Relaxed surfaces of TiMn2B4 (Immm)

Miller indices refer to the conventional cell with roughly a = 3.0 Å, b = 3.0 Å, c = 12.8 Å. A slab's termination, or an adsorbate's site, needn't be the most stable one. Unless it was free, the lattice is the bulk crystal's, which may come from another functional.

A (112) slab (24 B, 12 Mn and 6 Ti atoms, net moment 21.1 μB), relaxed in PBEsol:
42
Lattice="4.2611 0 0 -0.0646 6.7009 0 0 0 25.6464" pbc="T T F"
B 1.103 1.462 7.467
Mn 3.179 1.904 7.601
B 0.036 5.128 7.551
Ti 2.115 6.014 7.773
B 0.059 0.132 7.882
B 3.193 3.97 8.125
Mn 1.047 3.427 8.153
B 3.3 0.704 9.345
B 2.193 4.516 9.508
Mn 1.134 1.219 9.561
Ti 0.061 5.358 9.817
Mn 3.291 2.777 10.042
B 2.189 6.187 10.058
B 1.161 3.269 10.233
B 1.234 0.05 11.399
B 0.126 3.83 11.54
Mn 3.355 0.558 11.556
Ti 2.26 4.673 11.817
Mn 1.231 2.081 12.066
B 0.127 5.514 12.097
B 3.357 2.585 12.234
B 3.358 6.079 13.413
B 2.326 3.151 13.549
Mn 1.222 6.583 13.58
Ti 0.193 3.991 13.83
Mn 3.424 1.406 14.09
B 2.327 4.835 14.107
B 1.284 1.914 14.247
B 1.292 5.396 15.413
B 0.264 2.477 15.588
Mn 3.424 5.888 15.604
Ti 2.392 3.306 15.829
Mn 1.384 0.745 16.086
B 0.261 4.148 16.138
B 3.479 1.259 16.302
B 3.522 4.694 17.522
Mn 1.406 5.237 17.493
B 2.459 1.831 17.765
Ti 0.338 2.65 17.874
Mn 3.6 0.059 18.046
B 2.417 3.537 18.095
B 1.415 0.501 18.18

A (001) slab (8 B, 4 Mn and 2 Ti atoms, net moment 9.5 μB), relaxed in PBEsol:
14
Lattice="2.9671 0 0 0 3.0584 0 0 0 25.8005" pbc="T T F"
Mn 1.484 0 7.357
B 0 1.529 7.88
B 1.484 1.529 8.827
Ti 0 0 9.725
B 1.484 1.529 10.609
B 0 1.529 11.561
Mn 1.484 0 12.087
Mn 0 1.529 13.714
B 1.484 0 14.239
B 0 0 15.191
Ti 1.484 1.529 16.075
B 0 0 16.973
B 1.484 0 17.921
Mn 0 1.529 18.443

A (015) slab (24 B, 12 Mn and 6 Ti atoms, net moment 16.1 μB), relaxed in PBEsol:
42
Lattice="2.9671 0 0 1.4835 9.9412 0 0 0 25.3467" pbc="T T F"
B 1.484 2.985 7.531
B 2.967 7.195 7.506
Mn 1.484 0.888 7.736
Ti 2.967 4.711 7.769
B 1.484 6.484 7.922
Mn 1.484 8.613 8.026
B 2.967 2.401 8.131
B 1.484 5.332 9.392
B 2.967 9.403 9.371
Mn 1.484 3.218 9.61
Ti 2.967 7.059 9.791
Mn 2.967 0.97 9.861
B 2.967 4.714 10.13
B 1.484 8.794 10.091
B 1.484 1.823 11.245
B 1.484 7.663 11.447
Mn 1.484 5.533 11.55
Ti 2.967 9.405 11.728
Mn 2.967 3.329 11.789
B 2.967 1.208 11.98
B 2.967 7.045 12.158
B 1.484 4.184 13.189
B 2.967 0.08 13.367
Ti 1.484 1.824 13.619
Mn 1.484 7.9 13.558
Mn 2.967 5.696 13.797
B 2.967 3.566 13.9
B 2.967 9.406 14.102
B 1.484 6.515 15.217
B 2.967 2.435 15.255
Mn 2.967 0.317 15.485
Ti 1.484 4.17 15.555
Mn 2.967 8.011 15.737
B 1.484 1.826 15.976
B 2.967 5.897 15.955
B 1.484 8.828 17.216
Mn 2.967 2.616 17.32
B 2.967 4.745 17.425
Mn 1.484 0.4 17.611
Ti 1.484 6.518 17.578
B 1.484 4.034 17.841
B 2.967 8.244 17.816

A (114) slab (24 B, 12 Mn and 6 Ti atoms, net moment 19.8 μB), relaxed in PBEsol:
42
Lattice="4.2611 0 0 2.0014 7.649 0 0 0 24.5304" pbc="T T F"
B 4.285 4.473 7.389
Mn 1.024 2.677 7.562
B 3.202 3.221 7.716
Ti 2.128 5.274 7.842
B 5.308 7.417 8.077
B 4.261 6.034 8.151
Mn 1.098 0.105 8.466
Mn 3.285 1.57 9.09
B 2.192 3.373 9.135
B 1.162 1.96 9.509
Ti 4.323 4.107 9.649
B 3.249 6.18 9.739
Mn 5.349 6.649 10.047
B 2.19 4.834 10.101
Mn 1.235 0.337 10.949
B 4.371 2.165 10.883
B 3.353 0.78 11.232
Ti 2.257 2.904 11.383
B 5.429 5.028 11.527
Mn 3.295 5.479 11.815
B 4.385 3.644 11.875
B 2.33 0.981 12.655
Mn 5.421 6.796 12.716
B 3.287 7.247 13.003
Ti 4.458 1.722 13.147
B 3.361 3.846 13.299
B 2.343 2.461 13.648
Mn 1.219 4.289 13.581
B 2.265 7.441 14.429
Mn 3.367 5.626 14.484
B 5.467 6.095 14.791
Ti 2.391 0.519 14.882
B 1.291 2.666 15.022
B 4.522 1.253 15.396
Mn 3.43 3.056 15.441
Mn 1.355 4.521 16.064
B 4.455 6.24 16.38
B 3.408 4.858 16.454
Ti 2.327 7.001 16.689
B 3.513 1.405 16.814
Mn 1.429 1.949 16.968
B 2.43 0.153 17.141

A (116) slab (28 B, 14 Mn and 7 Ti atoms, net moment 25.4 μB), relaxed in PBEsol:
49
Lattice="4.2611 0 0 -0.1937 9.0102 0 0 0 25.5742" pbc="T T F"
Mn 0.97 7.991 7.526
B 0.147 0.741 7.692
B 3.138 8.448 7.753
Ti 2.253 1.436 8.283
B 0.129 2.123 8.745
B 1.195 3.48 8.928
Mn 3.222 6.593 8.898
B 2.136 8.341 9.195
Mn 3.258 3.815 9.299
B 1.096 6.905 9.277
Ti 0.006 8.971 9.846
B 3.371 1.987 10.307
Mn 1.165 5.024 10.304
B 2.323 0.587 10.421
Mn 1.205 2.352 10.725
B 3.288 5.404 10.725
B 0.063 6.822 10.677
Ti 2.199 7.455 11.312
Mn 3.361 3.517 11.835
B 1.302 0.488 11.863
B 0.068 8.075 11.94
B 2.254 5.318 12.145
Mn 3.422 0.866 12.226
B 1.222 3.889 12.208
Ti 0.129 5.94 12.787
Mn 1.291 2.005 13.348
B 2.265 6.563 13.43
B 3.297 7.991 13.366
B 0.19 3.805 13.634
B 3.411 2.383 13.711
Mn 1.158 8.364 13.739
Ti 2.321 4.426 14.263
Mn 3.508 0.518 14.849
B 1.231 6.476 14.849
B 0.195 5.059 14.898
B 2.39 2.284 15.153
B 1.342 0.884 15.267
Mn 3.354 6.857 15.27
Ti 0.253 2.91 15.728
B 3.424 4.976 16.298
Mn 1.261 8.066 16.275
B 2.384 3.54 16.379
B 3.324 8.4 16.646
Mn 1.297 5.287 16.676
B 0.322 0.748 16.829
Ti 2.46 1.435 17.291
B 1.382 3.433 17.821
B 0.305 2.129 17.882
Mn 3.55 3.89 18.049

A (110) slab (40 B, 20 Mn and 10 Ti atoms, net moment 35.2 μB), relaxed in PBEsol:
70
Lattice="4.2611 0 0 0 12.707 0 0 0 25.3479" pbc="T T F"
Ti 4.251 0 7.426
B 2.174 0.845 7.46
B 2.174 11.862 7.46
B 1.07 1.798 8.361
B 1.07 10.909 8.361
Mn 1.045 3.912 8.485
B 3.23 4.377 8.485
B 3.23 8.33 8.485
Mn 1.045 8.795 8.485
Mn 3.188 2.316 8.556
Mn 3.188 10.391 8.556
B 2.184 5.469 9.313
B 2.184 7.238 9.313
Ti 0.049 6.354 9.39
B 0.067 0.874 9.528
B 0.067 11.833 9.528
Ti 2.191 0 9.577
B 1.165 4.525 10.508
B 1.165 8.182 10.508
B 3.292 1.832 10.598
Mn 1.161 2.346 10.564
Mn 3.26 3.972 10.562
Mn 3.26 8.735 10.562
Mn 1.161 10.361 10.564
B 3.292 10.875 10.598
B 0.119 5.474 11.545
Ti 2.259 6.354 11.532
B 0.119 7.233 11.545
Ti 0.122 0 11.674
B 2.258 0.885 11.669
B 2.258 11.822 11.669
Mn 1.22 3.98 12.642
B 3.363 4.516 12.646
B 3.363 8.191 12.646
Mn 1.22 8.727 12.642
B 1.221 1.838 12.702
Mn 3.364 2.374 12.706
Mn 3.364 10.333 12.706
B 1.221 10.869 12.702
B 2.326 5.469 13.679
Ti 0.201 6.354 13.674
B 2.326 7.238 13.679
Ti 2.325 0 13.816
B 0.204 0.879 13.803
B 0.204 11.828 13.803
B 1.292 4.522 14.749
B 1.292 8.185 14.749
B 3.419 1.829 14.84
Mn 1.324 2.381 14.786
Mn 3.423 4.008 14.784
Mn 3.423 8.699 14.784
Mn 1.324 10.326 14.786
B 3.419 10.878 14.84
B 0.256 5.48 15.82
Ti 2.393 6.354 15.771
B 0.256 7.227 15.82
Ti 0.274 0 15.958
B 2.4 0.885 16.035
B 2.4 11.822 16.035
Mn 1.396 4.037 16.792
Mn 1.396 8.67 16.792
B 1.354 1.977 16.863
Mn 3.539 2.441 16.863
Mn 3.539 10.266 16.863
B 1.354 10.73 16.863
B 3.514 4.555 16.987
B 3.514 8.152 16.987
B 2.41 5.509 17.887
Ti 0.333 6.354 17.922
B 2.41 7.198 17.887

A (127) slab (40 B, 20 Mn and 10 Ti atoms, net moment 33.8 μB), relaxed in PBEsol:
70
Lattice="6.6759 0 0 -0.783 7.9373 0 0 0 24.9114" pbc="T T F"
Mn 1.378 2.262 7.488
B 2.127 0.329 7.621
B 5.273 5.905 7.612
Ti 3.275 7.143 7.593
B 3.41 1.447 7.72
B 4.022 4.836 7.666
Mn 5.872 3.95 7.959
B 2.608 5.183 8.54
B 5.284 7.404 8.483
B 0.693 0.634 8.577
Mn 5.298 1.421 8.57
B 1.288 4.05 8.614
Ti 0.623 6.301 8.596
Mn 3.379 3.2 8.833
Mn 2.742 0.652 9.598
B 2.641 6.589 9.698
B 3.974 7.738 9.745
B 5.351 3.183 9.785
B 0.004 4.379 9.775
Ti 4.657 5.501 9.801
Mn 0.707 2.39 9.934
Mn -0.69 7.806 10.554
B 2.717 2.39 10.813
Ti 2.025 4.673 10.808
B 0.005 5.806 10.799
B 1.324 6.958 10.813
B 4.027 3.565 10.851
Mn 4.737 1.546 11.037
Mn 3.333 6.986 11.7
B 0.086 1.569 11.887
B 1.397 2.745 11.923
Ti 6.06 3.87 11.921
B 4.036 4.985 11.914
B 5.363 6.161 11.929
Mn 2.093 0.734 12.134
Mn 0.71 6.179 12.777
B 4.115 0.751 12.982
B 5.442 1.928 12.997
Ti 3.418 3.042 12.99
B 1.405 4.168 12.988
B 2.716 5.343 13.024
Mn 5.363 7.864 13.211
Mn 4.741 5.367 13.874
B 2.797 1.106 14.112
Ti 0.777 2.24 14.103
B 5.451 3.348 14.061
B 0.085 4.523 14.099
B 0.695 7.892 14.098
Mn 2.709 7.044 14.357
Mn 2.096 4.523 14.977
Ti 4.821 1.411 15.111
B 2.798 2.533 15.137
B 4.127 3.729 15.126
B 0.161 0.324 15.214
B 4.721 7.112 15.167
Mn 0.06 6.26 15.313
Mn 6.099 3.712 16.078
Ti 2.179 0.611 16.315
B 1.515 2.862 16.297
Mn 4.18 5.492 16.341
B 2.109 6.279 16.334
B 0.195 1.73 16.372
B 3.411 7.446 16.428
Mn 3.606 2.962 16.953
B 5.457 2.077 17.245
B 6.069 5.466 17.191
B 4.206 1.008 17.3
B 0.676 6.584 17.29
Ti 5.42 7.707 17.318
Mn 1.424 4.651 17.423

A (017) slab (28 B, 14 Mn and 7 Ti atoms, net moment 18.8 μB), relaxed in PBEsol:
49
Lattice="2.9671 0 0 1.4835 12.4479 0 0 0 25.6672" pbc="T T F"
B 2.967 10.292 7.479
Mn 1.484 11.748 7.76
B 1.484 9.652 8.019
Ti 2.967 7.891 8.127
B 1.484 6.164 8.151
Mn 1.484 4.142 8.707
B 2.967 5.678 8.835
B 1.484 0.36 8.956
Mn 2.967 1.964 9.26
B 1.484 8.763 9.633
Ti 2.967 10.539 9.761
B 1.484 12.323 9.769
Mn 1.484 6.703 10.183
B 1.484 2.942 10.503
B 2.967 8.268 10.455
Mn 2.967 4.524 10.763
Ti 1.484 0.701 11.318
B 2.967 2.462 11.314
B 1.484 11.394 11.294
Mn 1.484 9.3 11.728
B 1.484 5.586 12.003
B 2.967 10.896 12.097
Mn 2.967 7.165 12.316
B 2.967 1.571 12.85
Ti 1.484 3.332 12.834
B 2.967 5.093 12.818
Mn 1.484 11.947 13.351
B 1.484 8.216 13.57
B 1.484 1.078 13.664
Mn 2.967 9.812 13.939
Ti 1.484 5.964 14.35
B 2.967 4.202 14.353
B 2.967 7.719 14.373
Mn 2.967 2.14 14.904
B 1.484 3.723 15.164
B 1.484 10.844 15.213
Mn 2.967 12.409 15.485
B 2.967 6.789 15.898
Ti 1.484 8.573 15.907
B 2.967 10.349 16.034
Mn 2.967 4.7 16.407
B 1.484 6.304 16.711
B 2.967 0.986 16.832
Mn 1.484 2.522 16.961
B 1.484 0.5 17.516
Ti 1.484 11.221 17.54
B 2.967 9.46 17.648
Mn 2.967 7.364 17.908
B 1.484 8.82 18.188

A (118) slab (36 B, 18 Mn and 9 Ti atoms, net moment 33.9 μB), relaxed in PBEsol:
63
Lattice="4.2611 0 0 1.8723 10.6268 0 0 0 27.4177" pbc="T T F"
Mn 5.227 6.965 7.517
B 3.131 7.391 7.798
B 4.212 8.685 7.929
Ti 2.056 9.283 8.613
Mn 3.243 5.409 8.665
B 1.105 5.61 9.09
B 2.132 7.069 9.217
B 4.194 9.9 9.167
B 3.386 0.59 9.542
Ti 4.264 7.6 9.948
Mn 1.186 0.847 9.973
Mn 1.143 3.591 9.954
B 3.281 3.945 10.334
B 4.327 5.341 10.469
B 2.127 8.138 10.606
B 3.177 9.537 10.697
Mn 3.363 1.933 11.111
Ti 2.201 5.885 11.187
Mn 5.272 9.845 11.156
B 1.227 2.226 11.599
B 2.262 3.648 11.734
B 4.33 6.417 11.895
B 5.371 7.837 12.021
Mn 1.296 0.209 12.433
Mn 3.234 8.164 12.428
Ti 4.39 4.182 12.455
B 3.417 0.529 12.849
B 4.448 1.95 12.987
B 2.261 4.707 13.163
B 3.295 6.133 13.288
Ti 2.324 2.476 13.709
Mn 1.164 6.45 13.708
Mn 5.357 9.129 13.71
B 3.226 9.446 14.13
B 2.388 0.245 14.255
B 4.461 3.002 14.431
B 1.231 4.423 14.569
Ti 0.259 0.77 14.963
Mn 3.352 4.743 14.985
Mn 3.287 7.415 14.99
B 5.411 7.742 15.396
B 2.191 9.162 15.523
B 2.386 1.304 15.684
B 3.421 2.726 15.819
Ti 4.319 9.694 16.231
Mn 1.286 3.019 16.307
Mn 1.249 5.734 16.262
B 3.344 6.042 16.721
B 4.394 7.441 16.812
B 2.194 10.238 16.949
B 1.367 1.007 17.084
Mn 3.463 4.105 17.445
Mn 3.506 1.362 17.464
Ti 2.257 7.979 17.47
B 1.263 4.362 17.876
B 4.389 8.51 18.201
B 2.327 5.679 18.25
B 5.416 9.969 18.327
Ti 4.465 6.296 18.805
Mn 3.278 10.17 18.752
B 2.309 6.894 19.489
B 3.39 8.188 19.62
Mn 5.555 8.614 19.901

A (1 1 10) slab (40 B, 20 Mn and 10 Ti atoms, net moment 40.8 μB), relaxed in PBEsol:
70
Lattice="4.2611 0 0 -0.3228 12.3994 0 0 0 27.5061" pbc="T T F"
Mn 0.962 6.126 7.506
B 3.127 6.524 7.833
B -0.052 7.796 8.093
Mn 3.226 4.456 8.48
Ti 2.053 8.319 8.834
B 1.097 4.628 8.942
B 2.127 6.061 9.212
B -0.071 8.873 9.449
Mn 1.173 2.534 9.557
B 3.297 2.816 10.005
Ti -0.004 6.507 9.991
B 0.995 10.145 9.956
B 0.057 4.211 10.281
Mn 3.06 10.359 10.409
Mn 3.349 0.712 10.663
B 2.122 6.975 10.702
B 3.172 8.359 10.934
B 1.227 0.999 11.1
Ti 2.201 4.674 11.052
B 2.273 2.385 11.37
Mn 1.006 8.616 11.423
Mn 0.971 11.319 11.656
B 0.067 5.133 11.807
Ti 0.137 2.851 12.137
B 1.105 6.531 12.079
B 3.097 11.569 12.162
B 0.198 0.569 12.451
Mn 3.228 6.812 12.517
Mn 3.162 9.472 12.795
B 2.266 3.301 12.898
Ti 2.327 1.027 13.227
B 3.297 4.707 13.165
B 1.024 9.745 13.24
B 2.054 11.149 13.515
Mn 1.165 4.975 13.615
Mn 1.094 7.646 13.891
B 0.206 1.471 13.991
B 1.235 2.875 14.266
B 3.223 7.913 14.341
Ti -0.067 11.594 14.279
B -0.007 9.319 14.608
Mn 3.359 3.148 14.711
Mn 3.292 5.808 14.989
B 2.062 12.051 15.055
B 3.424 1.052 15.344
B 1.154 6.089 15.427
Ti 2.123 9.77 15.369
B 2.193 7.487 15.699
Mn 1.289 1.301 15.85
Mn 1.253 4.004 16.084
B -0.014 10.235 16.136
B 1.033 11.621 16.407
Ti 0.059 7.947 16.454
B 3.349 4.262 16.572
B 0.138 5.645 16.804
Mn 3.172 11.909 16.843
Mn 3.461 2.262 17.097
B 2.202 8.409 17.225
B 1.264 2.475 17.55
Ti 2.263 6.113 17.515
B 3.224 9.804 17.501
Mn 1.087 10.087 17.949
B 2.33 3.747 18.057
B 0.133 6.559 18.294
B 1.163 7.993 18.564
Ti 0.207 4.302 18.672
Mn 3.294 8.164 19.026
B 2.312 4.824 19.413
B 3.394 6.097 19.673
Mn 1.298 6.495 20

A (110) slab (20 B, 10 Mn and 5 Ti atoms, net moment 17.2 μB), relaxed in PBEsol with the first 14 atoms held:
35
Lattice="4.2611 0 0 -2.1306 6.3535 0 0 0 24.2831" pbc="T T F"
Ti 2.195 0 10.544
B 0.065 0.885 10.544
B 2.195 5.468 10.544
B 3.293 1.839 11.609
Mn 1.162 2.373 11.609
Mn -0.968 3.98 11.609
B 1.162 4.515 11.609
Ti 0.129 0 12.674
B 2.26 0.885 12.674
B 0.129 5.468 12.674
B 1.227 1.839 13.739
Mn 3.357 2.373 13.739
Mn 1.227 3.98 13.739
B -0.904 4.515 13.739
B 3.154 1.918 7.439
B 1.024 4.436 7.439
Mn 0.963 2.411 7.525
Mn -1.167 3.943 7.525
B 2.12 0.872 8.318
B -0.011 5.482 8.318
Ti 4.249 0 8.388
B 1.107 1.819 9.502
Mn 3.214 2.367 9.521
Mn 1.083 3.987 9.521
B -1.024 4.534 9.502
Ti 2.324 0 14.76
B 0.188 0.886 14.815
B 2.318 5.467 14.815
Mn 1.33 2.348 15.806
Mn -0.8 4.005 15.806
B 3.442 1.846 15.97
B 1.312 4.508 15.97
Ti 0.27 0 16.899
B 2.355 0.843 16.865
B 0.225 5.511 16.865

A (010) slab (28 B, 14 Mn and 7 Ti atoms, net moment 25.4 μB), relaxed in PBEsol:
49
Lattice="2.9671 0 0 0 12.707 0 0 0 23.8751" pbc="T T F"
Ti 0 0 7.38
B 0 5.455 7.386
B 0 7.252 7.386
Mn 1.484 2.462 7.476
B 1.484 4.56 7.494
B 1.484 8.147 7.494
Mn 1.484 10.245 7.476
B 1.484 0.873 8.865
B 0 1.835 8.889
Mn 0 3.991 8.9
Ti 1.484 6.354 8.867
Mn 0 8.716 8.9
B 0 10.872 8.889
B 1.484 11.834 8.865
Ti 0 0 10.412
Mn 1.484 2.369 10.411
B 1.484 4.516 10.423
B 0 5.469 10.415
B 0 7.238 10.415
B 1.484 8.191 10.423
Mn 1.484 10.338 10.411
B 1.484 0.885 11.938
B 0 1.835 11.938
Mn 0 3.975 11.938
Ti 1.484 6.354 11.938
Mn 0 8.732 11.938
B 0 10.872 11.938
B 1.484 11.822 11.938
Ti 0 0 13.463
Mn 1.484 2.369 13.465
B 1.484 4.516 13.452
B 0 5.469 13.46
B 0 7.238 13.46
B 1.484 8.191 13.452
Mn 1.484 10.338 13.465
B 1.484 0.873 15.011
B 0 1.835 14.986
Mn 0 3.991 14.975
Ti 1.484 6.354 15.008
Mn 0 8.716 14.975
B 0 10.872 14.986
B 1.484 11.834 15.011
Mn 1.484 2.462 16.399
B 1.484 4.56 16.381
B 1.484 8.147 16.381
Mn 1.484 10.245 16.399
Ti 0 0 16.495
B 0 5.455 16.489
B 0 7.252 16.489

A (100) slab (28 B, 14 Mn and 7 Ti atoms, net moment 25.9 μB), relaxed in PBEsol:
49
Lattice="3.0584 0 0 0 12.707 0 0 0 23.6012" pbc="T T F"
Ti 0 0 7.327
B 0 5.474 7.336
B 0 7.233 7.336
Mn 1.529 3.971 7.435
Mn 1.529 8.736 7.435
B 1.529 1.847 7.452
B 1.529 10.86 7.452
B 1.529 0.87 8.838
Mn 0 2.35 8.83
B 0 4.499 8.816
Ti 1.529 6.354 8.77
B 0 8.208 8.816
Mn 0 10.357 8.83
B 1.529 11.837 8.838
Ti 0 0 10.324
B 1.529 1.834 10.331
Mn 1.529 3.987 10.33
B 0 5.469 10.305
B 0 7.238 10.305
Mn 1.529 8.72 10.33
B 1.529 10.873 10.331
B 1.529 0.883 11.801
Mn 0 2.379 11.801
B 0 4.524 11.801
Ti 1.529 6.354 11.801
B 0 8.183 11.801
Mn 0 10.328 11.801
B 1.529 11.824 11.801
Ti 0 0 13.277
B 1.529 1.834 13.271
Mn 1.529 3.987 13.271
B 0 5.469 13.296
B 0 7.238 13.296
Mn 1.529 8.72 13.271
B 1.529 10.873 13.271
B 1.529 0.87 14.763
Mn 0 2.35 14.772
B 0 4.499 14.785
Ti 1.529 6.354 14.831
B 0 8.208 14.785
Mn 0 10.357 14.772
B 1.529 11.837 14.763
B 1.529 1.847 16.149
B 1.529 10.86 16.149
Mn 1.529 3.971 16.166
Mn 1.529 8.736 16.166
Ti 0 0 16.274
B 0 5.474 16.265
B 0 7.233 16.265

A (011) slab (32 B, 16 Mn and 8 Ti atoms, net moment 29.1 μB), relaxed in PBEsol:
56
Lattice="2.9671 0 0 0 13.0699 0 0 0 26.5939" pbc="T T F"
Ti 0 13.022 7.445
Mn 0 4.173 8.078
Mn 1.484 10.741 8.074
B 1.484 1.246 8.542
B 0 2.103 8.483
B 1.484 8.7 8.567
B 0 7.805 8.651
B 0 6.079 8.984
B 1.484 12.593 9.065
B 1.484 5.158 9.231
B 0 11.656 9.305
Mn 1.484 3.011 9.779
Mn 0 9.556 9.801
Ti 0 0.725 10.343
Ti 1.484 7.25 10.314
Mn 0 4.944 10.86
Mn 1.484 11.486 10.901
B 0 2.871 11.393
B 1.484 9.398 11.406
B 1.484 1.941 11.611
B 0 8.464 11.609
B 1.484 0.22 12.031
B 0 6.742 12.01
B 1.484 5.817 12.227
B 0 12.364 12.249
Mn 0 10.275 12.74
Mn 1.484 3.744 12.753
Ti 0 1.44 13.3
Ti 1.484 7.957 13.294
Mn 0 5.654 13.841
Mn 1.484 12.193 13.854
B 1.484 10.104 14.345
B 0 3.58 14.367
B 1.484 2.656 14.584
B 0 9.178 14.563
B 1.484 0.934 14.985
B 0 7.456 14.983
B 0 -0.001 15.188
B 1.484 6.527 15.201
Mn 1.484 4.454 15.734
Mn 0 10.982 15.693
Ti 0 2.147 16.28
Ti 1.484 8.672 16.251
Mn 0 6.386 16.815
Mn 1.484 12.912 16.793
B 1.484 10.811 17.289
B 0 4.24 17.363
B 0 9.875 17.528
B 1.484 3.319 17.61
B 1.484 1.592 17.943
B 0 0.697 18.027
B 1.484 7.295 18.111
B 0 8.152 18.052
Mn 1.484 5.225 18.516
Mn 0 11.726 18.52
Ti 1.484 9.445 19.149

A (014) slab (40 B, 20 Mn and 10 Ti atoms, net moment 30.8 μB), relaxed in PBEsol:
70
Lattice="2.9671 0 0 0 17.6388 0 0 0 25.7289" pbc="T T F"
B 1.484 0.514 7.481
Mn 1.484 16.058 7.534
Ti 0 2.176 7.908
B 0 4.664 7.924
B 0 17.483 8.006
B 1.484 3.911 8.253
Mn 1.484 6.003 8.612
Mn 0 8.194 8.555
B 0 10.291 8.59
B 1.484 14.41 8.888
Ti 1.484 11.967 8.987
B 1.484 9.646 9.132
B 0 13.683 9.354
Mn 0 15.825 9.545
Mn 1.484 0.477 9.564
B 1.484 2.596 9.584
B 0 6.627 10.04
B 0 1.895 10.244
Ti 0 4.258 10.18
B 1.484 5.939 10.68
Mn 1.484 8.069 10.701
Mn 0 10.303 10.686
B 0 12.43 10.676
B 1.484 16.522 11.009
Ti 1.484 14.12 11.182
B 1.484 11.736 11.346
Mn 0 0.314 11.717
Mn 1.484 2.53 11.742
B 0 15.818 11.656
B 1.484 4.66 11.891
B 0 8.757 12.175
Ti 0 6.361 12.375
B 0 3.965 12.522
B 1.484 8.063 12.833
Mn 0 12.411 12.84
Mn 1.484 10.196 12.889
B 0 14.544 12.896
B 1.484 1.003 13.207
Ti 1.484 16.246 13.354
B 1.484 13.85 13.554
B 0 0.308 13.838
Mn 0 2.438 13.987
Mn 1.484 4.654 14.012
B 1.484 6.789 14.073
B 0 10.871 14.382
Ti 0 8.487 14.547
B 0 6.085 14.72
Mn 1.484 12.304 15.043
Mn 0 14.538 15.028
B 0 16.668 15.049
B 1.484 10.177 15.053
Ti 1.484 0.71 15.549
B 1.484 3.074 15.485
B 1.484 15.979 15.689
B 0 2.372 16.145
Mn 0 4.491 16.165
Mn 1.484 6.782 16.184
B 1.484 8.924 16.375
B 0 12.961 16.597
Ti 0 10.64 16.742
B 0 8.197 16.841
B 1.484 12.316 17.138
Mn 0 16.604 17.117
Mn 1.484 14.412 17.174
B 0 1.057 17.476
B 1.484 5.124 17.723
B 1.484 0.304 17.805
Ti 1.484 2.793 17.821
B 0 4.454 18.248
Mn 0 6.549 18.195
